Relaxed structures from a DFT study of interstitial O in a stack of amorphous HfO2 between Pt(111) electrodes

They can include metastable forms and reference structures, such as a clean host or a free molecule. Learned potentials proposed many of the starting structures, and made any amorphous part.

A periodic cell (Hf46O93Pt75), relaxed in r2SCAN:
214
Lattice="10.0476 0 0 0.3865 10.0402 0 -0.5314 -0.224 28.2501" pbc="T T T"
Pt 2.394 3.324 0.036
Pt 6.033 6.437 0.042
Pt 6.833 9.34 0.048
Pt 4.183 1.218 0.061
Pt 0.698 5.369 0.113
Pt 3.26 5.909 0.091
Pt 8.803 7.372 0.072
Pt 9.498 9.995 0.061
Pt 1.606 0.572 0.155
Pt 6.837 3.588 2.14
Pt 6.027 0.91 2.161
Pt 5.67 8.167 2.217
Pt 3.311 0.127 2.338
Pt 8.734 1.533 2.305
Pt 4.085 2.865 2.268
Pt 4.877 5.503 2.311
Pt 7.628 6.207 2.29
Pt 8.342 8.895 2.333
Pt 1.362 2.186 2.409
Pt 9.539 4.198 2.351
Pt 2.183 4.864 2.446
Pt 0.269 6.882 2.442
Pt 2.957 7.547 2.354
Pt 0.988 9.519 2.458
Pt 5.725 2.389 4.428
Pt 5.341 9.732 4.446
Pt 7.633 0.383 4.538
Pt 6.51 5.06 4.492
Pt 3.003 1.754 4.564
Pt 8.402 3.08 4.551
Pt 3.781 4.425 4.598
Pt 4.553 7.079 4.577
Pt 7.256 7.726 4.563
Pt 0.271 1.115 4.673
Pt 1.037 3.808 4.664
Pt 9.191 5.771 4.659
Pt 1.829 6.464 4.735
Pt 9.944 8.452 4.698
Pt 2.594 9.101 4.665
Pt 4.635 1.231 6.678
Pt 5.415 3.914 6.705
Pt 7.339 1.933 6.755
Pt 2.654 3.327 6.82
Pt 6.142 6.604 6.81
Pt 4.229 8.646 6.815
Pt 6.955 9.3 6.769
Pt 9.25 -0.025 6.942
Pt 1.891 0.637 6.87
Pt 9.994 2.682 6.938
Pt 8.078 4.65 6.853
Pt 3.446 5.996 6.908
Pt 8.847 7.343 6.921
Pt 0.71 5.334 7.048
Pt 1.471 8.011 7.073
Pt 4.292 2.755 8.942
Pt 3.556 0.2 9.073
Pt 6.218 0.806 9.066
Pt 1.601 2.235 9.133
Pt 6.995 3.422 9.091
Pt 5.136 5.42 9.058
Pt 5.849 8.222 9.107
Pt 8.862 1.498 9.248
Pt 2.331 4.902 9.167
Pt 7.73 6.236 9.167
Pt 3.136 7.616 9.18
Pt 9.622 4.164 9.309
Pt 8.486 8.895 9.331
Pt 1.192 9.67 9.311
Pt 0.326 6.912 9.377
O 5.284 4.712 11.096
O 2.773 4.943 11.152
O 3.251 7.768 11.236
O 9.29 4.265 11.345
O 0.948 0.08 11.356
Hf 3.876 3.1 11.532
O 9.997 6.808 11.492
Hf 4.909 6.705 11.625
Hf 9.03 0.796 11.877
Hf 7.198 4.076 11.865
O 3.762 0.997 11.96
Hf 1.42 8.156 12.053
O 5.883 8.383 12.063
O 7.201 -0.023 12.179
Hf 0.999 4.893 12.234
Hf 7.975 7.951 12.155
O 7.033 6.095 12.286
O 8.036 2.378 12.575
O 5.501 2.896 12.723
O 2.23 3.129 12.701
O 9.685 8.964 12.974
Hf 5.322 0.196 13.137
O 0.182 1.63 13.309
O 1.88 6.484 13.259
Hf 2.144 1.134 13.401
O 4.681 6.43 13.578
O 2.261 9.049 13.673
O 7.284 4.226 14.025
O 0.111 4.44 13.993
O 7.775 7.717 14.148
O 4.029 1.543 14.383
Hf 8.879 2.77 14.459
O 4.704 9.097 14.527
Hf 3.282 7.497 14.638
O 6.473 0.885 14.719
Hf 6.537 6.09 14.655
Hf 5.626 2.849 14.856
Hf 9.413 8.809 15.169
O 8.975 0.896 15.396
O 1.905 1.166 15.414
O 0.352 7.114 15.417
O 5.109 4.588 15.573
Hf 0.868 5.298 15.745
O 2.778 5.784 15.804
O 7.398 2.879 16.14
O 5.432 7.007 16.149
Hf 3.724 0.242 16.184
O -0.143 3.337 16.194
O 7.762 5.999 16.292
O 3.17 8.38 16.462
O 8.006 8.86 16.564
O 4.995 1.868 16.673
Hf 7.075 0.815 16.841
O 0.579 9.299 16.779
Hf 0.467 1.358 16.929
Hf 4.285 5.618 17.267
Hf 8.334 4.409 17.398
O 5.81 9.511 17.566
O 0.281 5.251 17.686
Hf 6.827 7.583 17.67
O 2.188 0.459 17.759
O 8.781 1.152 17.951
Hf 1.838 8.394 18.027
O 3.311 3.976 18.102
O 6.05 4.425 18.085
Hf 4.881 2.764 18.526
O 2.613 6.451 18.541
O 0.926 2.669 18.642
O 6.605 1.575 18.827
O 5.154 6.831 18.759
O 7.877 6.111 18.886
O 8.311 3.628 19.17
O 4.125 1.092 19.322
Hf 1.508 4.63 19.372
O 0.442 7.93 19.539
O 7.5 8.492 19.469
Hf 2.165 1.335 19.674
O 2.881 8.851 19.714
Hf 8.724 1.784 19.937
Hf 5.843 0.011 19.971
O 0.326 0.453 19.956
Hf 6.726 4.682 20.141
Hf 3.81 7.086 20.324
O 5.072 3.533 20.406
Hf 8.885 7.177 20.427
O -0.013 5.25 20.59
O 2.411 3.07 20.731
O 2.668 5.526 20.977
O 7.516 0.671 21.074
O 5.211 8.512 21.168
Hf 1.354 8.978 21.238
O 7.507 3.245 21.39
O 5.199 5.835 21.354
O 2.386 0.56 21.597
O -0.193 2.495 21.59
O 7.748 5.802 21.567
O 5.129 0.989 21.651
Hf 3.833 4.044 22.001
O 0.221 7.549 22.12
O 2.837 7.844 22.21
Hf 9.152 4.321 22.338
O 7.93 8.28 22.269
Hf 6.329 7.132 22.45
O 0.129 0.057 22.736
Hf 6.701 1.812 22.695
Hf 1.271 1.868 22.817
Hf 4.334 9.777 22.758
O 1.113 4.221 22.958
O 5.573 3.524 23.265
Hf 1.558 6.281 23.279
O 3.085 2.639 23.367
O 3.325 5.241 23.709
O 9.438 5.814 23.763
O 5.281 8.269 23.811
Hf 9.286 8.882 23.766
O 8.098 3.25 23.945
O 7.88 0.662 23.967
O 5.187 0.861 24.027
O 2.416 0.051 24.061
O 6.475 6.048 24.113
O 0.946 7.797 24.668
O 0.755 2.428 24.785
Hf 2.461 3.793 24.954
Hf 6.305 4.27 25.036
Hf 8.894 1.837 25.344
O 8.163 7.78 25.267
O 1.337 5.369 25.422
O -0.269 0.02 25.517
Hf 5.991 7.62 25.555
Hf 9.5 6.214 25.687
Hf 2.106 9.34 25.694
O 4.42 3.408 25.838
Hf 5.021 1.279 25.874
O 6.875 2.269 26.053
O 8.091 4.785 26.134
O 3.751 8.147 26.157
O 3.076 0.922 26.332
O 5.507 5.837 26.326
O 6.222 9.503 26.319
Pt 4.527 3.577 28.132
Pt 6.726 1.894 28.177
Pt 9.377 2.373 28.166
Pt 7.644 4.502 28.175
Pt 0.84 7.761 28.22
Pt 3.534 8.257 28.196

A periodic cell (Hf46O93Pt75), relaxed in r2SCAN:
214
Lattice="10.0476 0 0 0.3865 10.0402 0 -0.5314 -0.224 28.2501" pbc="T T T"
Pt 2.727 3.049 0.002
Pt 4.257 8.47 0.016
Pt 4.551 1.14 0.139
Pt 5.356 3.751 0.093
Pt 6.214 6.383 0.105
Pt 7.002 9.319 0.062
Pt 9.715 9.947 0.105
Pt 3.535 5.775 0.2
Pt 8.884 7.3 0.175
Pt 1.51 7.827 0.279
Pt 9.722 4.169 2.184
Pt 6.207 0.852 2.299
Pt 8.907 1.517 2.276
Pt 6.99 3.524 2.257
Pt 5.819 8.154 2.285
Pt 3.439 0.081 2.387
Pt 1.513 2.1 2.356
Pt 4.207 2.787 2.409
Pt 2.318 4.787 2.391
Pt 5.03 5.466 2.441
Pt 7.742 6.14 2.354
Pt 3.11 7.488 2.425
Pt 8.497 8.859 2.364
Pt 0.394 6.784 2.474
Pt 1.148 9.47 2.452
Pt 5.828 2.383 4.529
Pt 8.537 3.083 4.503
Pt 5.427 9.721 4.529
Pt 7.76 0.369 4.566
Pt 0.374 1.081 4.623
Pt 3.068 1.726 4.624
Pt 1.139 3.793 4.602
Pt 6.606 5.059 4.579
Pt 7.357 7.718 4.612
Pt 3.832 4.432 4.651
Pt 9.294 5.728 4.662
Pt 4.644 7.09 4.651
Pt 10.032 8.401 4.723
Pt 2.66 9.072 4.724
Pt 1.913 6.445 4.763
Pt 4.696 1.245 6.739
Pt 7.404 1.953 6.771
Pt 5.47 3.933 6.755
Pt 7.027 9.317 6.819
Pt 9.311 -0.006 6.93
Pt 1.942 0.658 6.902
Pt 0.008 2.695 6.885
Pt 2.703 3.352 6.851
Pt 8.145 4.657 6.87
Pt 6.211 6.627 6.874
Pt 4.289 8.664 6.88
Pt 3.504 6.016 6.954
Pt 8.907 7.345 6.954
Pt 0.771 5.339 7.063
Pt 1.514 8.022 7.115
Pt 4.33 2.787 8.967
Pt 3.598 0.238 9.131
Pt 6.258 0.84 9.101
Pt 1.623 2.283 9.143
Pt 7.046 3.452 9.105
Pt 5.194 5.447 9.082
Pt 8.915 1.544 9.231
Pt 2.361 4.947 9.221
Pt 7.781 6.286 9.208
Pt 3.17 7.658 9.223
Pt 5.891 8.257 9.169
Pt 9.659 4.222 9.318
Pt 1.23 9.712 9.328
Pt 0.371 6.973 9.41
Pt 8.537 8.945 9.369
O 5.293 4.725 11.083
O 2.827 5.05 11.224
O 3.232 7.839 11.285
O 0.935 0.128 11.385
O 9.284 4.269 11.359
Hf 3.857 3.139 11.525
O 9.976 6.817 11.517
Hf 4.845 6.698 11.625
Hf 7.19 4.099 11.848
Hf 8.982 0.821 11.856
O 3.735 1.021 11.929
O 5.848 8.381 12.04
Hf 7.938 7.969 12.128
Hf 1.378 8.192 12.056
O 7.155 -0.007 12.181
Hf 0.991 4.92 12.233
O 7.001 6.111 12.315
O 7.971 2.387 12.574
O 2.179 3.147 12.65
O 5.461 2.941 12.727
O 9.643 8.996 12.96
Hf 5.274 0.202 13.108
O 0.13 1.678 13.277
O 1.837 6.526 13.282
Hf 2.088 1.157 13.359
O 4.645 6.417 13.58
O 2.193 9.082 13.7
O 7.266 4.244 14.022
O 0.098 4.481 13.998
O 7.758 7.739 14.144
O 3.989 1.541 14.35
Hf 8.849 2.806 14.436
O 4.658 9.086 14.471
Hf 6.522 6.107 14.613
Hf 3.238 7.51 14.611
O 6.405 0.886 14.722
Hf 5.581 2.865 14.837
Hf 9.389 8.852 15.141
O 8.922 0.934 15.364
O 1.84 1.258 15.363
O 0.329 7.168 15.484
O 5.07 4.599 15.577
Hf 0.807 5.334 15.763
O 2.726 5.789 15.809
Hf 3.716 0.245 16.141
O 7.339 2.896 16.125
O 5.403 7.016 16.119
O 9.834 3.393 16.196
O 7.738 6.006 16.278
O 3.132 8.385 16.435
O 8.01 8.891 16.57
O 4.924 1.92 16.655
O 0.556 9.383 16.744
Hf 7.036 0.839 16.8
Hf 0.463 1.411 16.89
Hf 4.243 5.64 17.233
Hf 8.263 4.415 17.398
O 5.734 9.541 17.375
Hf 6.767 7.63 17.6
O 2.191 0.506 17.705
O 0.244 5.26 17.73
O 8.749 1.253 17.903
Hf 1.777 8.409 17.968
O 3.288 4.019 18.145
O 6.052 4.418 18.081
Hf 4.86 2.774 18.503
O 2.559 6.474 18.548
O 0.963 2.696 18.598
O 5.117 6.855 18.718
O 6.573 1.577 18.827
O 7.817 6.17 18.861
O 8.348 3.735 19.237
O 4.125 1.099 19.335
Hf 1.484 4.613 19.339
O 0.336 7.984 19.447
O 7.393 8.584 19.412
Hf 2.157 1.314 19.643
O 2.814 8.909 19.633
O 0.275 0.525 19.908
Hf 8.636 1.819 19.883
Hf 5.785 0.068 20.084
Hf 6.645 4.749 20.129
Hf 3.755 7.127 20.278
O 4.999 3.574 20.376
Hf 8.741 7.305 20.36
O 2.338 3.016 20.772
O 0.145 5.371 20.827
O 2.688 5.458 20.951
O 7.47 0.726 21.101
O 5.094 8.579 21.193
Hf 1.268 9.043 21.155
O 5.155 5.888 21.315
O 7.37 3.29 21.386
O -0.3 2.537 21.51
O 7.713 5.853 21.525
O 2.357 0.519 21.606
O 5.076 1.096 21.715
Hf 3.829 3.976 22.023
O 0.004 7.704 21.976
O 2.645 7.749 21.997
O 7.757 8.358 22.186
Hf 8.993 4.272 22.341
Hf 6.225 7.163 22.462
O 0.104 0.093 22.703
Hf 1.195 1.9 22.716
Hf 1.368 6.158 22.652
Hf 6.675 1.851 22.751
Hf 3.909 -0.124 22.897
O 0.992 4.068 23.03
O 3.044 2.564 23.324
O 5.516 3.579 23.262
O 3.057 5.252 23.676
O 9.463 5.784 23.651
Hf 9.209 8.854 23.661
O 5.182 8.296 23.82
O 7.85 0.634 23.936
O 8.055 3.215 23.944
O 5.204 0.916 24.116
O 6.338 6.044 24.11
O 2.498 0.011 24.3
O 0.986 7.628 24.258
O 0.723 2.281 24.723
Hf 2.309 3.788 24.88
Hf 6.207 4.292 25.085
O 8.098 7.764 25.123
Hf 8.931 1.712 25.325
O -0.307 -0.142 25.411
Hf 9.464 6.23 25.589
Hf 5.892 7.633 25.577
Hf 1.909 8.886 25.588
O 4.282 3.299 25.7
Hf 5.08 1.344 25.994
O 0.962 4.841 26.004
O 6.859 2.247 26.054
O 7.998 4.849 26.098
O 3.797 8.143 26.216
O 6.266 9.497 26.326
O 5.449 5.819 26.373
O 0.749 7.459 26.602
Pt -0.416 2.22 28.027
Pt 7.87 4.462 28.13
Pt 0.464 4.808 28.142
Pt 1.422 0.231 28.227
Pt 6.984 1.834 28.227

A periodic cell (Hf46O93Pt75), relaxed in r2SCAN:
214
Lattice="10.0476 0 0 0.3865 10.0402 0 -0.5314 -0.224 28.2501" pbc="T T T"
Pt 4.324 8.482 0.014
Pt 7.118 9.302 0.014
Pt 2.012 0.392 0.068
Pt 5.464 3.821 0.114
Pt 3.64 5.841 0.138
Pt 6.33 6.451 0.127
Pt 9.081 7.262 0.074
Pt 4.74 1.114 0.305
Pt 9.01 1.441 2.232
Pt 9.796 4.11 2.182
Pt 2.405 4.72 2.248
Pt 1.62 2.063 2.313
Pt 7.09 3.478 2.27
Pt 7.86 6.114 2.315
Pt 5.896 8.14 2.287
Pt 8.585 8.805 2.293
Pt 3.509 0.038 2.428
Pt 6.347 0.794 2.375
Pt 4.321 2.782 2.407
Pt 5.122 5.464 2.413
Pt 0.513 6.743 2.363
Pt 3.177 7.442 2.389
Pt 1.217 9.397 2.421
Pt 8.615 3.016 4.5
Pt 1.228 3.742 4.535
Pt 7.869 0.318 4.565
Pt 0.472 1.033 4.61
Pt 3.152 1.692 4.609
Pt 5.9 2.345 4.557
Pt 3.907 4.399 4.6
Pt 6.684 5.019 4.565
Pt 9.37 5.669 4.614
Pt 4.719 7.046 4.638
Pt 7.449 7.676 4.58
Pt 5.506 9.674 4.561
Pt 1.979 6.378 4.687
Pt 10.117 8.344 4.679
Pt 2.729 9.013 4.707
Pt 4.748 1.207 6.756
Pt 7.464 1.91 6.782
Pt 2.756 3.316 6.812
Pt 5.521 3.906 6.751
Pt 7.087 9.276 6.817
Pt 9.369 -0.053 6.929
Pt 1.999 0.611 6.892
Pt 0.068 2.65 6.853
Pt 8.203 4.621 6.852
Pt 3.544 5.975 6.92
Pt 6.263 6.6 6.852
Pt 8.971 7.306 6.917
Pt 4.335 8.62 6.88
Pt 0.82 5.297 7.013
Pt 1.569 7.975 7.094
Pt 4.353 2.778 8.967
Pt 3.618 0.23 9.132
Pt 6.284 0.824 9.102
Pt 1.646 2.273 9.122
Pt 7.068 3.445 9.099
Pt 5.2 5.438 9.072
Pt 8.942 1.534 9.232
Pt 2.374 4.939 9.184
Pt 7.798 6.266 9.177
Pt 3.181 7.658 9.218
Pt 5.91 8.234 9.166
Pt 9.68 4.215 9.3
Pt 1.247 9.712 9.329
Pt 0.384 6.966 9.386
Pt 8.551 8.928 9.372
O 5.277 4.746 11.089
O 2.785 5.022 11.194
O 9.283 4.281 11.344
O 3.221 7.821 11.282
O 0.924 0.132 11.39
Hf 3.842 3.146 11.53
O 9.992 6.823 11.503
Hf 4.862 6.728 11.629
Hf 8.978 0.841 11.868
Hf 7.179 4.122 11.852
O 3.722 1.032 11.956
Hf 7.924 8 12.141
Hf 1.376 8.2 12.067
O 5.836 8.411 12.089
O 7.145 0.024 12.198
Hf 0.975 4.934 12.241
O 7.002 6.136 12.303
O 7.971 2.417 12.579
O 5.445 2.958 12.738
O 2.173 3.158 12.674
O 9.631 9.004 12.974
Hf 5.261 0.227 13.14
O 0.117 1.683 13.305
O 1.832 6.534 13.297
Hf 2.077 1.173 13.384
O 4.638 6.447 13.588
O 2.202 9.091 13.702
O 7.235 4.27 14.036
O 0.072 4.488 14.007
O 7.728 7.759 14.157
O 3.961 1.571 14.378
Hf 8.819 2.821 14.456
O 4.646 9.123 14.531
Hf 6.495 6.132 14.644
Hf 3.232 7.529 14.638
O 6.393 0.926 14.74
Hf 5.551 2.895 14.856
Hf 9.338 8.862 15.164
O 8.902 0.949 15.389
O 1.822 1.237 15.402
O 0.268 7.169 15.476
O 5.034 4.625 15.597
Hf 0.777 5.349 15.772
O 2.692 5.822 15.831
O 7.31 2.922 16.149
O 5.366 7.044 16.144
Hf 3.657 0.273 16.178
O 9.808 3.404 16.213
O 7.696 6.033 16.313
O 3.086 8.407 16.469
O 7.937 8.915 16.575
O 4.896 1.929 16.678
Hf 6.986 0.865 16.834
O 0.49 9.371 16.788
Hf 0.406 1.413 16.917
Hf 4.206 5.672 17.26
Hf 8.232 4.436 17.422
O 5.703 9.567 17.497
O 0.205 5.282 17.742
Hf 6.734 7.648 17.655
O 2.116 0.504 17.752
O 8.695 1.254 17.934
Hf 1.734 8.432 18.015
O 3.224 4.049 18.147
O 5.994 4.449 18.1
Hf 4.79 2.807 18.529
O 0.902 2.708 18.624
O 2.514 6.497 18.584
O 5.063 6.888 18.747
O 6.517 1.622 18.853
O 7.78 6.188 18.906
O 8.3 3.746 19.25
O 4.046 1.137 19.345
Hf 1.433 4.628 19.364
O 0.311 7.987 19.538
O 7.367 8.584 19.465
Hf 2.081 1.337 19.689
O 2.76 8.929 19.692
Hf 8.565 1.826 19.917
O 0.206 0.528 19.965
Hf 5.719 0.077 20.052
Hf 6.585 4.759 20.15
Hf 3.696 7.147 20.314
O 4.926 3.614 20.389
Hf 8.721 7.29 20.436
O 2.278 3.051 20.788
O 0.06 5.387 20.841
O 2.603 5.496 21.001
O 7.39 0.722 21.116
O 5.041 8.613 21.199
Hf 1.223 9.051 21.227
O 5.098 5.92 21.323
O 7.323 3.28 21.378
O 9.681 2.536 21.543
O 2.278 0.552 21.65
O 7.648 5.85 21.563
O 5.004 1.109 21.708
Hf 3.761 4.001 22.082
O 0.009 7.692 22.116
O 2.618 7.773 22.083
O 7.752 8.348 22.227
Hf 8.941 4.284 22.346
Hf 6.168 7.202 22.459
Hf 1.365 6.129 22.733
O 0.044 0.093 22.782
Hf 1.103 1.924 22.775
Hf 6.586 1.864 22.754
Hf 3.854 -0.09 22.896
O 0.932 4.092 23.027
O 5.468 3.613 23.213
O 2.964 2.575 23.387
O 3.027 5.245 23.695
O 9.382 5.776 23.706
Hf 9.146 8.875 23.733
O 5.168 8.376 23.812
O 7.937 3.227 23.944
O 7.76 0.634 23.96
O 5.083 1.004 24.147
O 6.298 6.123 24.104
O 2.392 -0.01 24.287
O 0.875 7.584 24.631
O 0.518 2.337 24.715
Hf 2.286 3.703 25.01
Hf 6.26 4.357 25.033
O 8.057 7.801 25.198
Hf 8.764 1.742 25.367
O -0.402 -0.121 25.522
Hf 9.397 6.216 25.616
Hf 5.89 7.782 25.591
O 4.488 3.622 25.702
Hf 1.886 9.012 25.659
Hf 4.776 1.538 25.997
O 0.978 4.976 25.999
O 6.764 2.251 26.103
O 8.06 4.754 26.096
O 3.767 8.229 26.212
O 2.712 2.06 26.253
O 5.645 5.975 26.415
O 6.152 9.653 26.352
Pt -0.373 2.218 28.083
Pt 0.586 4.893 28.088
Pt 7.012 1.797 28.193
Pt 2.297 2.749 28.179
Pt 7.938 4.421 28.151
Pt 1.114 7.608 28.225
Pt 9.29 9.652 28.247

A periodic cell (Hf46O93Pt75), relaxed in r2SCAN:
214
Lattice="10.0476 0 0 0.3865 10.0402 0 -0.5314 -0.224 28.2501" pbc="T T T"
Pt 0.834 5.218 0.028
Pt 5.353 3.876 0.1
Pt 6.186 6.502 0.054
Pt 1.894 0.548 0.175
Pt 3.47 5.856 0.187
Pt 4.257 8.554 0.154
Pt 4.624 1.214 0.261
Pt 8.552 8.924 2.086
Pt 8.928 1.5 2.17
Pt 7.03 3.534 2.231
Pt 6.261 0.843 2.31
Pt 9.706 4.169 2.321
Pt 7.802 6.202 2.263
Pt 0.455 6.887 2.265
Pt 5.831 8.202 2.256
Pt 1.546 2.165 2.393
Pt 4.262 2.856 2.412
Pt 2.342 4.799 2.361
Pt 5.07 5.528 2.401
Pt 1.162 9.514 2.391
Pt 3.461 0.139 2.466
Pt 3.106 7.515 2.492
Pt 7.835 0.358 4.471
Pt 5.881 2.38 4.527
Pt 8.57 3.052 4.533
Pt 6.684 5.079 4.54
Pt 7.435 7.753 4.491
Pt 0.432 1.088 4.639
Pt 3.136 1.746 4.636
Pt 1.198 3.797 4.621
Pt 3.913 4.45 4.632
Pt 9.349 5.762 4.564
Pt 10.092 8.417 4.594
Pt 5.48 9.711 4.552
Pt 1.954 6.439 4.729
Pt 4.715 7.087 4.659
Pt 2.7 9.071 4.749
Pt 5.536 3.922 6.739
Pt 4.757 1.221 6.753
Pt 7.466 1.922 6.755
Pt 2.764 3.334 6.837
Pt 8.204 4.639 6.844
Pt 6.279 6.619 6.843
Pt 7.091 9.287 6.768
Pt 9.357 -0.043 6.896
Pt 1.998 0.632 6.912
Pt 0.061 2.672 6.905
Pt 3.558 5.996 6.944
Pt 8.973 7.323 6.852
Pt 4.341 8.64 6.898
Pt 0.818 5.328 7.01
Pt 1.558 8 7.11
Pt 4.38 2.759 8.966
Pt 3.642 0.206 9.144
Pt 6.313 0.801 9.081
Pt 1.671 2.238 9.144
Pt 7.086 3.416 9.106
Pt 5.222 5.409 9.08
Pt 7.832 6.245 9.14
Pt 8.954 1.49 9.24
Pt 2.393 4.904 9.179
Pt 3.226 7.622 9.226
Pt 5.947 8.214 9.152
Pt 9.687 4.16 9.289
Pt 8.581 8.894 9.338
Pt 1.281 9.67 9.342
Pt 0.424 6.938 9.38
O 5.288 4.704 11.095
O 2.784 4.958 11.185
O 9.29 4.252 11.337
O 3.237 7.772 11.29
O 0.951 0.086 11.408
Hf 3.856 3.094 11.529
O 9.996 6.784 11.501
Hf 4.891 6.698 11.613
Hf 7.198 4.069 11.846
Hf 9.008 0.79 11.87
O 3.739 0.978 11.958
Hf 7.949 7.947 12.14
Hf 1.394 8.145 12.073
O 5.862 8.375 12.081
O 7.177 -0.023 12.186
Hf 0.983 4.885 12.232
O 7.02 6.085 12.304
O 8.013 2.373 12.576
O 5.472 2.887 12.728
O 2.185 3.098 12.676
O 9.651 8.949 12.982
Hf 5.296 0.189 13.132
O 0.136 1.602 13.343
O 1.845 6.475 13.299
Hf 2.103 1.116 13.388
O 4.655 6.416 13.575
O 2.234 9.035 13.705
O 7.246 4.211 14.042
O 0.082 4.409 13.993
O 7.722 7.718 14.148
O 3.98 1.529 14.377
Hf 8.834 2.753 14.463
O 4.685 9.091 14.543
Hf 6.493 6.078 14.633
Hf 3.266 7.484 14.644
O 6.433 0.885 14.733
Hf 5.579 2.842 14.854
Hf 9.345 8.788 15.162
O 8.917 0.887 15.431
O 1.862 1.15 15.438
O 0.238 7.074 15.427
O 5.039 4.573 15.572
Hf 0.819 5.283 15.732
O 2.72 5.789 15.816
Hf 3.668 0.229 16.164
O 7.346 2.868 16.167
O 9.853 3.325 16.211
O 5.35 6.993 16.151
O 7.68 6.005 16.292
O 3.114 8.389 16.466
O 7.938 8.855 16.571
O 4.929 1.856 16.673
O 0.519 9.264 16.773
Hf 7.019 0.808 16.854
Hf 0.404 1.336 16.93
Hf 4.216 5.604 17.267
Hf 8.272 4.42 17.384
O 5.733 9.509 17.571
O 0.229 5.235 17.693
Hf 6.74 7.591 17.651
O 2.073 0.427 17.824
O 8.741 1.077 18.007
Hf 1.778 8.39 18.034
O 3.2 3.963 18.106
O 5.952 4.414 18.067
Hf 4.784 2.753 18.516
O 2.55 6.474 18.536
O 0.847 2.606 18.702
O 6.528 1.575 18.84
O 5.093 6.795 18.797
O 7.809 6.134 18.852
O 8.221 3.656 19.155
O 4.042 1.087 19.347
Hf 1.409 4.596 19.36
O 7.398 8.503 19.474
O 0.38 7.992 19.568
Hf 2.089 1.258 19.75
O 2.779 8.868 19.788
Hf 8.601 1.815 19.928
Hf 5.75 0.013 20.003
Hf 6.573 4.74 20.101
O 0.237 0.518 20.267
Hf 3.712 7.065 20.334
O 4.918 3.575 20.365
Hf 8.798 7.215 20.383
O -0.107 5.287 20.588
O 2.233 2.971 20.85
O 2.603 5.454 20.895
O 7.427 0.69 21.086
O 5.084 8.541 21.235
O 7.34 3.318 21.343
O 5.085 5.844 21.369
Hf 1.326 8.955 21.355
O 7.632 5.87 21.517
O 9.605 2.54 21.647
O 5.051 1.026 21.664
O 2.356 0.498 21.787
Hf 3.726 4.024 22.038
O 0.05 7.624 22.149
Hf 8.991 4.396 22.305
O 2.699 7.715 22.264
O 7.773 8.333 22.261
Hf 6.195 7.135 22.457
Hf 6.633 1.873 22.685
Hf 1.102 1.963 22.733
Hf 3.986 -0.167 22.91
O 0.967 4.239 22.914
O 0.351 -0.032 23.182
O 5.432 3.578 23.181
Hf 1.45 6.234 23.324
O 2.929 2.602 23.419
O 3.201 5.235 23.681
Hf 9.099 8.863 23.698
O 9.307 5.817 23.768
O 7.911 0.715 23.899
O 7.859 3.285 23.911
O 5.273 8.283 23.891
O 5.242 0.989 24.046
O 6.454 6.042 24.096
O 2.926 0.075 24.72
O 0.463 2.383 24.665
O 0.74 7.836 24.697
Hf 2.322 3.71 25.021
Hf 6.153 4.263 25
O 8.161 7.809 25.226
Hf 8.618 1.983 25.383
O 1.24 5.388 25.388
Hf 6.194 7.642 25.571
Hf 1.635 9.466 25.588
O 4.363 3.487 25.663
Hf 9.426 6.118 25.72
Hf 4.46 1.347 25.821
O 9.358 0.067 25.916
O 6.594 2.163 26.053
O 8.069 4.568 26.084
O 2.461 2.066 26.317
O 5.485 5.934 26.32
O 5.785 9.505 26.273
O 2.519 8.084 26.72
Pt 9.179 9.737 27.991
Pt 6.847 1.791 28.127
Pt 9.566 2.363 28.17
Pt 2.164 2.933 28.207
Pt 7.717 4.407 28.164
Pt 8.399 7.047 28.208
Pt 1.04 7.619 28.2
Pt 6.452 9.102 28.164
